Relaxed structures: Fm-3m NaCl(100) on P-3m1 CaCd2Sb2(0001)

6 cells of NaCl(100) on 5 of CaCd2Sb2(0001), with [01-1] along [1-100]; the film is strained by +2.9% and −0.9% in the plane and −0.2% along its normal. The learned potential PET-MAD placed the film on the substrate, for up to three pairs of terminations. DFT then relaxed up to 6 Å on each side of the interface, with the rest of the substrate held and the rest of the film rigid, and the same atoms of each slab alone.

The interface (15 Ca, 30 Cd, 42 Cl, 42 Na and 30 Sb atoms), relaxed in r2SCAN+rVV10:
159
Lattice="0 8.0813 0 -11.6644 -4.0407 0 0 0 53.76" pbc="T T F"
Cd -9.334 -2.693 7.038
Cd -7.001 1.348 7.038
Cd -2.335 1.348 7.038
Cd -4.668 5.389 7.038
Cd -0.002 5.389 7.038
Sb -7.001 -1.343 7.581
Sb -9.334 2.697 7.581
Sb -4.668 2.697 7.581
Sb -0.002 2.697 7.581
Sb -2.335 6.738 7.581
Ca -9.331 0 9.546
Ca -4.665 0 9.546
Ca 0.001 0 9.546
Ca -6.998 4.041 9.546
Ca -2.332 4.041 9.546
Sb -9.331 -2.694 11.316
Sb -6.999 1.347 11.316
Sb -2.333 1.347 11.316
Sb -4.666 5.388 11.316
Sb 0 5.388 11.316
Cd -6.999 -1.347 12.33
Cd -9.331 2.694 12.33
Cd -4.666 2.694 12.33
Cd 0 2.694 12.33
Cd -2.333 6.734 12.33
Cd -9.331 -2.694 14.294
Cd -6.999 1.347 14.294
Cd -2.333 1.347 14.294
Cd -4.666 5.388 14.294
Cd 0 5.388 14.294
Sb -6.999 -1.347 15.309
Sb -9.331 2.694 15.309
Sb -4.666 2.694 15.309
Sb 0 2.694 15.309
Sb -2.333 6.734 15.309
Ca -9.331 0 17.102
Ca -4.666 0 17.102
Ca 0 0 17.102
Ca -6.999 4.041 17.102
Ca -2.333 4.041 17.102
Sb -9.331 -2.694 18.895
Sb -6.999 1.347 18.895
Sb -2.333 1.347 18.895
Sb -4.666 5.388 18.895
Sb 0 5.388 18.895
Cd -6.999 -1.347 19.909
Cd -9.331 2.694 19.909
Cd -4.666 2.694 19.909
Cd 0 2.694 19.909
Cd -2.333 6.734 19.909
Cd -9.331 -2.694 21.873
Cd -6.999 1.347 21.873
Cd -2.333 1.347 21.873
Cd -4.666 5.388 21.873
Cd 0 5.388 21.873
Sb -11.662 -1.345 22.871
Sb -6.999 -1.345 22.871
Sb -9.331 2.686 22.883
Sb -4.663 2.69 22.874
Sb -2.335 6.732 22.872
Ca -0.007 0.004 24.649
Ca -6.992 4.046 24.649
Ca -9.331 -0.015 24.68
Ca -4.667 -0.002 24.667
Ca -2.332 4.041 24.663
Sb -9.326 -2.689 26.541
Sb -2.268 1.353 26.538
Sb -4.726 5.393 26.537
Sb -6.95 1.366 26.579
Sb -0.065 5.405 26.574
Cd -9.343 2.687 27.093
Cd -4.577 2.716 27.224
Cd -2.425 6.761 27.245
Cd -11.618 -1.319 27.281
Cd -7.032 -1.32 27.285
Na -9.263 -3.079 30.028
Cl -3.372 -1.051 30.044
Na -1.514 0.972 30.032
Cl -3.489 2.996 30.049
Na -5.351 5.012 30.032
Cl -11.222 -1.062 30.072
Cl -7.308 -1.062 30.079
Na -9.253 1.001 30.111
Na -5.438 0.984 30.076
Cl -11.174 3.034 30.135
Na -1.419 5.021 30.063
Cl -7.338 3.04 30.15
Cl -5.375 0.965 32.839
Cl -1.498 0.992 32.836
Na -3.445 3.001 32.847
Cl -5.359 5.037 32.839
Cl -1.481 5.009 32.835
Cl -9.263 -3.035 32.853
Na -11.213 -1.052 32.879
Na -7.312 -1.053 32.884
Na -3.412 -1.042 32.851
Cl -9.261 0.959 32.854
Na -11.198 3.015 32.859
Na -7.322 3.017 32.865
Na -9.261 -3.059 35.63
Cl -11.205 -1.038 35.63
Cl -7.317 -1.038 35.63
Cl -3.429 -1.038 35.63
Na -9.261 0.982 35.63
Na -5.373 0.982 35.63
Na -1.484 0.982 35.63
Cl -11.205 3.002 35.63
Cl -7.317 3.002 35.63
Cl -3.429 3.002 35.63
Na -5.373 5.023 35.63
Na -1.484 5.023 35.63
Cl -9.261 -3.059 38.4
Na -11.205 -1.038 38.4
Na -7.317 -1.038 38.4
Na -3.429 -1.038 38.4
Cl -9.261 0.982 38.4
Cl -5.373 0.982 38.4
Cl -1.484 0.982 38.4
Na -11.205 3.002 38.4
Na -7.317 3.002 38.4
Na -3.429 3.002 38.4
Cl -5.373 5.023 38.4
Cl -1.484 5.023 38.4
Na -9.261 -3.059 41.171
Cl -11.205 -1.038 41.171
Cl -7.317 -1.038 41.171
Cl -3.429 -1.038 41.171
Na -9.261 0.982 41.171
Na -5.373 0.982 41.171
Na -1.484 0.982 41.171
Cl -11.205 3.002 41.171
Cl -7.317 3.002 41.171
Cl -3.429 3.002 41.171
Na -5.373 5.023 41.171
Na -1.484 5.023 41.171
Cl -9.259 -3.06 43.93
Cl -9.259 0.98 43.93
Cl -5.371 0.98 43.93
Cl -1.482 0.98 43.93
Cl -5.371 5.021 43.93
Cl -1.482 5.021 43.93
Na -11.193 -1.034 43.96
Na -7.305 -1.034 43.96
Na -3.417 -1.034 43.96
Na -11.193 3.006 43.96
Na -7.305 3.006 43.96
Na -3.417 3.006 43.96
Na -9.257 -3.061 46.659
Na -9.257 0.98 46.659
Na -5.369 0.98 46.659
Na -1.481 0.98 46.659
Na -5.369 5.02 46.659
Na -1.481 5.02 46.659
Cl -11.202 -1.042 46.763
Cl -7.314 -1.042 46.763
Cl -3.426 -1.042 46.763
Cl -11.202 2.998 46.763
Cl -7.314 2.998 46.763
Cl -3.426 2.998 46.763

The strained slab of Fm-3m NaCl(100) alone (42 Cl and 42 Na atoms), relaxed in r2SCAN+rVV10:
84
Lattice="0 8.0813 0 -11.6644 -4.0407 0 0 0 30.24" pbc="T T F"
Cl -11.197 -1.042 6.76
Cl -7.309 -1.042 6.761
Cl -3.419 -1.042 6.763
Cl -11.196 2.999 6.762
Cl -7.308 2.998 6.761
Cl -3.421 2.999 6.76
Na -9.256 -3.062 6.864
Na -9.254 0.979 6.867
Na -5.365 0.977 6.867
Na -1.476 0.977 6.863
Na -5.364 5.021 6.867
Na -1.475 5.018 6.866
Cl -9.248 -3.061 9.588
Na -11.189 -1.041 9.551
Na -7.303 -1.042 9.553
Na -3.41 -1.04 9.554
Cl -9.248 0.979 9.588
Cl -5.36 0.982 9.59
Cl -1.472 0.981 9.587
Na -11.191 3 9.551
Na -7.302 2.999 9.554
Na -3.416 3.002 9.552
Cl -5.359 5.023 9.588
Cl -1.471 5.02 9.59
Na -9.255 -3.058 12.347
Cl -11.199 -1.038 12.347
Cl -7.311 -1.038 12.347
Cl -3.423 -1.038 12.347
Na -9.255 0.982 12.347
Na -5.367 0.982 12.347
Na -1.479 0.983 12.347
Cl -11.199 3.003 12.347
Cl -7.311 3.003 12.347
Cl -3.423 3.003 12.347
Na -5.367 5.023 12.347
Na -1.479 5.023 12.347
Cl -9.255 -3.058 15.118
Na -11.199 -1.038 15.118
Na -7.311 -1.038 15.118
Na -3.423 -1.038 15.118
Cl -9.255 0.982 15.118
Cl -5.367 0.982 15.118
Cl -1.479 0.983 15.118
Na -11.199 3.003 15.118
Na -7.311 3.003 15.118
Na -3.423 3.003 15.118
Cl -5.367 5.023 15.118
Cl -1.479 5.023 15.118
Na -9.255 -3.058 17.889
Cl -11.199 -1.038 17.889
Cl -7.311 -1.038 17.889
Cl -3.423 -1.038 17.889
Na -9.255 0.982 17.889
Na -5.367 0.982 17.889
Na -1.479 0.983 17.889
Cl -11.199 3.003 17.889
Cl -7.311 3.003 17.889
Cl -3.423 3.003 17.889
Na -5.367 5.023 17.889
Na -1.479 5.023 17.889
Cl -9.253 -3.06 20.647
Cl -9.253 0.981 20.647
Cl -5.365 0.981 20.647
Cl -1.477 0.981 20.647
Cl -5.365 5.021 20.647
Cl -1.477 5.021 20.647
Na -11.188 -1.034 20.678
Na -7.299 -1.034 20.678
Na -3.411 -1.034 20.678
Na -11.188 3.007 20.678
Na -7.299 3.007 20.678
Na -3.411 3.007 20.678
Na -9.251 -3.06 23.377
Na -9.251 0.98 23.377
Na -5.363 0.98 23.377
Na -1.475 0.98 23.377
Na -5.363 5.021 23.377
Na -1.475 5.021 23.377
Cl -11.196 -1.042 23.481
Cl -7.308 -1.042 23.481
Cl -3.42 -1.042 23.481
Cl -11.196 2.999 23.481
Cl -7.308 2.999 23.481
Cl -3.42 2.999 23.481
